Relaxed surfaces of AgCuHgGeTe4 (I-4)

Miller indices refer to the conventional cell with roughly a = 6.4 Å, c = 12.2 Å. A slab's termination, or an adsorbate's site, needn't be the most stable one. Unless it was free, the lattice is the bulk crystal's, which may come from another functional.

A (101) slab (6 Ag, 6 Cu, 6 Ge, 6 Hg and 24 Te atoms), relaxed in r2SCAN+rVV10 with the first 22 atoms held:
48
Lattice="7.4928 0 0 -2.2095 11.4208 0 0 0 31.1343" pbc="T T F"
Te 3.791 3.646 12.11
Te -1.06 9.356 12.11
Hg 1.105 2.955 12.778
Hg 3.746 8.666 12.778
Te -0.25 5.329 13.595
Te 2.392 11.04 13.595
Cu 4.851 4.688 14.173
Cu 0 10.399 14.173
Te 0.986 1.077 14.923
Te 3.628 6.787 14.923
Ge 5.956 0.711 15.567
Ge 1.105 6.421 15.567
Te 4.743 2.991 16.063
Te -0.108 8.701 16.063
Ag 2.21 2.444 16.962
Ag 4.851 8.155 16.962
Te 1.15 4.868 17.688
Te 3.791 10.578 17.688
Hg 5.956 4.177 18.356
Hg 1.105 9.888 18.356
Te 1.96 0.841 19.174
Te 4.601 6.552 19.174
Te 5.21 9.993 7.863
Te 2.374 4.476 8.004
Hg 3.272 2.035 8.494
Te 6.148 5.746 9.028
Cu 0.252 3.846 9.227
Cu 3.311 9.187 9.152
Te 1.411 10.952 9.297
Ge -1.195 10.878 9.967
Ge 3.836 5.306 10.065
Te -0.161 1.78 10.547
Te 2.416 7.439 10.624
Ag 4.706 1.174 11.277
Ag -0.26 6.84 11.272
Cu 7.062 0.172 19.779
Cu 2.229 5.832 19.815
Te 5.91 2.322 20.536
Te 0.938 7.98 20.468
Ge 3.335 2.124 21.058
Ge 5.933 7.46 21.225
Te 4.52 9.73 21.542
Te 2.309 4.334 21.853
Ag -0.382 4.235 22.049
Ag 1.779 9.871 22.168
Hg -0.984 10.996 22.72
Te 3.468 0.801 23.407
Te 5.912 6.249 23.397

A (101) slab (3 Ag, 3 Cu, 3 Ge, 3 Hg and 12 Te atoms), relaxed in r2SCAN+rVV10 with the first 10 atoms held:
24
Lattice="6.2918 0 0 -3.1459 6.8004 0 0 0 30.2352" pbc="T T F"
Te 1.586 5.959 11.879
Ag 3.146 3.89 12.778
Te 1.391 1.91 13.505
Hg 0 6.562 14.173
Te -1.586 4.336 14.99
Cu 0 2.434 15.567
Te 4.9 0.443 16.317
Ge 3.146 5.107 16.962
Te 1.586 3.049 17.457
Ag 3.146 0.979 18.356
Te 0.994 4.51 7.479
Ag 2.721 6.277 8.318
Hg 2.838 3.245 9.018
Te 1.696 0.502 9.479
Cu 0.223 5.318 9.795
Te -1.293 3.405 10.765
Ge 0.032 1.175 11.387
Te -1.859 5.849 19.112
Hg 0.024 3.835 19.686
Te 4.865 1.464 20.5
Cu 2.998 6.145 21.235
Ge 2.726 1.986 21.789
Te 1.517 4.266 22.079
Te -1.315 6.701 22.802

A (112) slab (3 Ag, 3 Cu, 3 Ge, 3 Hg and 12 Te atoms), relaxed in r2SCAN+rVV10 with the first 8 atoms held:
24
Lattice="7.4928 0 0 0 8.898 0 0 0 22.6029" pbc="T T F"
Te 7.384 4.311 10.78
Te 3.791 6.793 10.87
Te 7.243 0.138 10.971
Te 3.628 2.105 11.091
Cu 4.851 0 11.823
Ge 1.105 2.224 11.823
Ag 4.851 4.449 11.823
Hg 1.105 6.673 11.823
Te 2.623 8.744 7.147
Te 6.508 2.334 7.291
Te 2.439 4.594 7.313
Te 6.262 6.533 7.441
Hg 3.873 2.238 8.151
Cu 0.033 4.451 8.223
Ge 3.767 6.667 8.242
Ag 0.068 8.861 8.207
Te 4.79 8.681 14.392
Te 1.082 2.376 14.482
Te 4.591 4.79 14.6
Hg 5.761 2.328 14.725
Te 0.761 6.605 14.693
Cu 2.146 4.578 14.827
Ag 2.163 8.853 14.85
Ge 5.907 6.759 15.977

A (110) slab (3 Ag, 3 Cu, 3 Ge, 3 Hg and 12 Te atoms), relaxed in r2SCAN+rVV10 with the first 8 atoms held:
24
Lattice="7.4928 0 0 -2.2095 7.1597 0 0 0 25.7793" pbc="T T F"
Te 0.25 2.728 11.649
Ag 0 0 11.787
Cu 2.642 3.58 11.787
Te 2.75 6.116 11.924
Te 3.702 2.627 13.892
Ge 3.746 0 14.011
Hg -1.105 3.58 14.011
Te -0.986 6.428 14.13
Te 2.879 6.285 6.933
Te -0.062 2.602 7.399
Cu 7.088 0.17 7.936
Ag 2.306 3.832 7.864
Hg 1.83 7.027 9.335
Ge -1.094 3.596 9.536
Te -1.011 6.228 9.494
Te 3.915 2.756 9.746
Te 2.896 6.318 16.093
Cu 0.012 0.076 16.236
Ag 2.674 3.534 16.305
Te 0.065 2.621 16.371
Hg 3.324 0.478 17.914
Te -1.276 6.306 18.43
Ge -0.971 3.63 18.621
Te 3.904 3.052 18.724

A (102) slab (5 Ag, 5 Cu, 5 Ge, 5 Hg and 20 Te atoms), relaxed in r2SCAN+rVV10 with the first 8 atoms held:
40
Lattice="6.2918 0 0 0 17.4283 0 0 0 23.3686" pbc="T T F"
Te 1.586 4.148 11.553
Ag 3.146 1.9 11.743
Ge 3.146 6.257 11.743
Cu 3.146 10.614 11.743
Hg 3.146 14.971 11.743
Te 1.755 8.487 11.816
Te 1.56 12.6 11.804
Te 1.391 17.22 11.797
Te 1.776 13.107 6.994
Te 1.185 4.328 7.07
Te 1.352 8.896 7.21
Te 1.417 17.159 7.459
Hg 2.668 2.276 8.015
Ag 2.448 6.53 7.971
Ge 2.57 10.958 8.049
Cu 2.766 15.138 8.062
Ag 0.339 12.813 9.321
Cu 0.165 4.189 9.39
Te 4.821 14.984 9.442
Te 4.624 6.039 9.564
Te 4.573 10.847 9.628
Ge 6.236 17.2 9.583
Te 4.953 2.068 9.659
Hg 6.218 8.323 9.656
Te 4.808 10.498 13.71
Hg 6.215 4.233 13.848
Ge 6.217 12.705 13.897
Te 4.797 1.659 13.958
Te 4.52 6.446 13.972
Te 4.877 14.964 14.004
Cu 0.087 17.025 13.986
Ag 0.349 8.37 14.23
Ge 2.681 1.813 15.351
Ag 2.603 14.815 15.439
Cu 2.594 6.126 15.536
Hg 2.669 10.229 15.535
Te 1.194 12.622 16.135
Te 1.467 17.18 16.143
Te 1.592 3.953 16.199
Te 1.519 8.045 16.671

A (114) slab (5 Ag, 5 Cu, 5 Ge, 5 Hg and 20 Te atoms), relaxed in r2SCAN+rVV10 with the first 13 atoms held:
40
Lattice="8.898 0 0 4.449 10.7482 0 0 0 26.7275" pbc="T T F"
Ge 6.673 6.914 12.041
Hg 11.122 6.914 12.041
Te 11.003 9.765 12.037
Te 6.793 9.537 12.191
Te 9.036 2.435 13.149
Te 4.311 2.238 13.282
Ag 4.449 10.447 13.289
Cu 8.898 10.447 13.289
Ge 2.224 3.231 14.536
Hg 6.673 3.231 14.536
Te 6.554 6.082 14.532
Te 11.242 5.854 14.687
Te 9.036 9.5 15.644
Te 2.344 5.333 7.604
Te 9.096 9.883 8.058
Te 4.152 9.498 8.18
Ag 9.701 7.304 8.654
Cu 3.638 7.11 8.785
Te 2.082 2.999 9.221
Hg 6.637 9.979 9.358
Te 6.853 2.45 9.594
Ge 11.112 10.644 9.573
Ag 4.396 3.104 10.644
Cu 8.982 3.313 10.742
Te 4.616 5.944 10.788
Te 8.727 5.874 10.843
Te 4.049 9.25 15.746
Cu 4.48 6.573 16.006
Ag 8.935 6.636 15.999
Hg 6.498 10.41 16.391
Te 2.101 2.402 17.061
Ge 11.008 10.483 17.096
Te 6.751 2.333 17.232
Cu 8.883 3.592 17.471
Ag 4.444 3.64 17.567
Ge 6.329 7.417 17.565
Te 8.244 5.672 18.637
Te 4.204 6.098 18.584
Hg 10.463 7.297 18.64
Te 10.807 9.864 19.535

A (103) slab (4 Ag, 4 Cu, 4 Ge, 4 Hg and 16 Te atoms), relaxed in r2SCAN+rVV10 with the first 12 atoms held:
32
Lattice="6.2918 0 0 -3.1459 11.1991 0 0 0 27.6976" pbc="T T F"
Te 1.755 7.042 11.688
Cu 3.146 9.143 12.03
Te 1.56 11.079 12.476
Hg 0 2.217 12.876
Te 4.537 4.413 13.367
Ag 0 6.491 13.723
Te -1.56 8.734 13.974
Ge 0 10.765 14.57
Te 1.755 1.74 15.075
Cu 3.146 3.84 15.417
Te 1.56 5.777 15.863
Hg 3.146 8.114 16.264
Te 1.466 8.276 7.29
Te 4.93 1.26 7.92
Ge 2.602 10.139 8.477
Te 4.483 5.161 8.963
Cu -0.386 3.118 9.266
Hg -0.02 7.239 9.452
Te -1.688 9.757 10.013
Ag 3.399 0.609 10.118
Te 1.662 2.755 10.616
Ge 3.136 4.868 11.185
Te 1.499 10.434 16.701
Te 4.81 3.358 17.303
Ag 0.354 1.146 17.393
Ge -0.074 5.514 17.93
Cu -0.397 10.246 18.292
Te -1.272 7.832 18.447
Hg 2.686 2.767 19.027
Ag 3.006 6.582 19.554
Te 1.452 0.464 19.802
Te 1.093 4.924 20.181

A (123) slab (5 Ag, 5 Cu, 5 Ge, 5 Hg and 20 Te atoms), relaxed in r2SCAN+rVV10 with the first 15 atoms held:
40
Lattice="7.4928 0 0 -2.6417 13.8187 0 0 0 25.7448" pbc="T T F"
Te 3.433 4.308 10.757
Hg 3.314 13.525 11.234
Te -0.324 2.258 11.63
Cu -0.432 11.376 11.81
Te 0.628 13.657 12.185
Ge 3.314 9.228 12.386
Te 4.669 11.464 12.668
Ag -0.432 7.079 12.963
Te 0.791 9.532 13.062
Hg 3.314 4.931 13.539
Te 4.528 7.483 13.935
Cu -0.432 2.782 14.115
Te 0.628 5.063 14.491
Ge 3.314 0.634 14.692
Te 4.669 2.87 14.974
Ge -1.658 12.702 7.267
Te 6.145 3.288 7.581
Te 2.147 1.201 7.86
Cu 4.632 1.365 7.898
Te 3.353 13.122 8.413
Ag 2.114 10.838 8.938
Te -0.535 11.15 9.25
Hg -1.458 8.599 9.525
Te 3.22 8.557 9.811
Ge 5.944 3.96 10.012
Cu 2.232 6.315 10.059
Te -0.226 6.258 10.315
Ag 2.194 1.779 10.526
Te 0.703 0.711 15.24
Ag 4.047 11.935 15.295
Hg 0.371 10.282 15.843
Cu 4.37 8.197 16.389
Te 1.718 12.814 16.387
Ge 0.581 6.234 16.882
Hg 1.141 2.54 17.107
Ag 4.011 4.406 17.096
Te 5.412 10.397 17.07
Te 1.984 8.365 17.292
Te 5.649 6.471 17.776
Te 1.729 4.596 18.648

A (213) slab (5 Ag, 5 Cu, 5 Ge, 5 Hg and 20 Te atoms), relaxed in r2SCAN+rVV10 with the first 14 atoms held:
40
Lattice="7.4928 0 0 2.6417 13.8187 0 0 0 25.5598" pbc="T T F"
Ge 8.598 9.815 10.868
Te 1.15 0.656 11.131
Ag 4.851 11.964 11.445
Te 4.601 2.796 11.81
Hg 5.956 0.294 12.021
Te 0.986 4.665 12.436
Cu 2.21 2.442 12.597
Te 4.743 6.877 12.706
Ge 5.956 4.591 13.173
Te 8.642 9.25 13.436
Ag 2.21 6.739 13.75
Te 4.601 11.39 14.115
Hg 5.956 8.888 14.326
Te 8.479 13.26 14.741
Te 10.041 13.701 7.091
Te 3.649 1.531 7.656
Te 7.51 3.758 8.089
Cu 7.899 13.621 8.431
Ge 1.249 1.576 8.646
Te 3.934 5.927 8.601
Hg 3.386 11.663 8.557
Ag 4.984 3.441 9.138
Te 7.387 8.088 9.354
Hg 1.448 5.649 9.723
Cu 5.135 7.379 10.241
Te 3.717 9.655 10.273
Te 7.389 12.138 10.364
Te 2.163 1.678 15.035
Cu 2.234 10.98 14.999
Ag 7.011 1.669 15.56
Ge 5.951 13.147 15.57
Te 6.052 4.161 15.8
Hg 3.236 4.03 16.042
Te 2.1 6.465 16.51
Cu 7.126 6.25 16.611
Te 5.887 8.307 17.112
Te 2.405 10.462 17.473
Ag 7.229 10.609 17.713
Te 5.571 12.677 18.021
Ge 3.403 8.137 18.292

A (121) slab (4 Ag, 4 Cu, 4 Ge, 4 Hg and 16 Te atoms), relaxed in r2SCAN+rVV10 with the first 13 atoms held:
32
Lattice="7.4928 0 0 0.4322 11.6246 0 0 0 24.8744" pbc="T T F"
Te 1.582 6.788 10.569
Hg 6.388 5.861 10.824
Te 7.817 10.931 10.982
Ag 5.283 10.02 11.509
Te 6.269 3.184 11.804
Ge 3.746 2.554 12.194
Te 5.033 7.552 12.68
Cu 2.642 6.713 12.879
Te 3.791 0.173 13.309
Hg 1.537 10.871 13.564
Te 2.533 4.317 13.723
Ag 7.493 3.405 14.249
Te 1.418 8.195 14.544
Te 7.591 9.71 7.288
Te 6.676 0.96 7.596
Te 5.722 5.77 8.099
Cu 5.764 8.248 8.085
Hg 4.224 0.91 8.781
Te 3.998 9.769 9.023
Ag 3.375 5.21 9.241
Ge 1.512 9.197 9.508
Te 2.397 2.649 9.893
Cu 7.439 1.642 9.994
Ge 6.354 7.593 14.944
Te 7.319 0.966 15.461
Cu 4.853 0.008 15.705
Hg 4.296 3.868 15.843
Te 6.619 5.284 16.159
Ag 2.944 9.271 16.46
Te 5.58 9.293 16.733
Ge 1.749 0.032 16.993
Te 3.747 1.638 17.407

A (105) slab (5 Ag, 5 Cu, 5 Ge, 5 Hg and 20 Te atoms), relaxed in r2SCAN+rVV10 with the first 14 atoms held:
40
Lattice="6.2918 0 0 -3.1459 16.8454 0 0 0 25.3954" pbc="T T F"
Cu 3.146 7.253 10.877
Te 4.537 2.351 11.236
Ge 0 14.207 11.44
Te 1.56 9.06 11.704
Ag 0 4.316 12.003
Te -1.391 16.235 12.372
Hg 3.146 11.27 12.566
Te 4.732 6.462 12.7
Cu 3.146 1.378 13.129
Te 1.391 13.322 13.488
Ge 0 8.332 13.692
Te 1.56 3.185 13.956
Ag 3.146 15.286 14.255
Te -1.391 10.36 14.623
Te 4.549 3.946 7.244
Te 2.504 10.332 7.745
Te 1.442 1.519 8.057
Hg 4.5 6.395 8.212
Ag -0.024 16.407 8.463
Cu 2.659 12.426 9.063
Ge 3.038 3.273 9.234
Te 4.456 8.867 9.217
Te 1.723 14.757 9.508
Ag 0.547 10.621 9.616
Te 1.67 5.337 10.026
Hg 0.102 0.411 10.284
Te -1.466 12.314 10.439
Hg 3.292 5.277 14.819
Te 4.784 0.621 14.914
Cu 0.099 12.268 15.444
Te 1.523 7.497 15.676
Ge -0.012 2.514 16.005
Ag 2.704 9.941 16.12
Te -1.519 14.128 16.247
Hg -0.542 16.722 16.545
Cu -0.164 6.034 16.575
Te 4.614 4.249 17.1
Ge 2.294 14.349 17.13
Te 1.542 11.88 17.513
Te 1.251 1.705 18.059
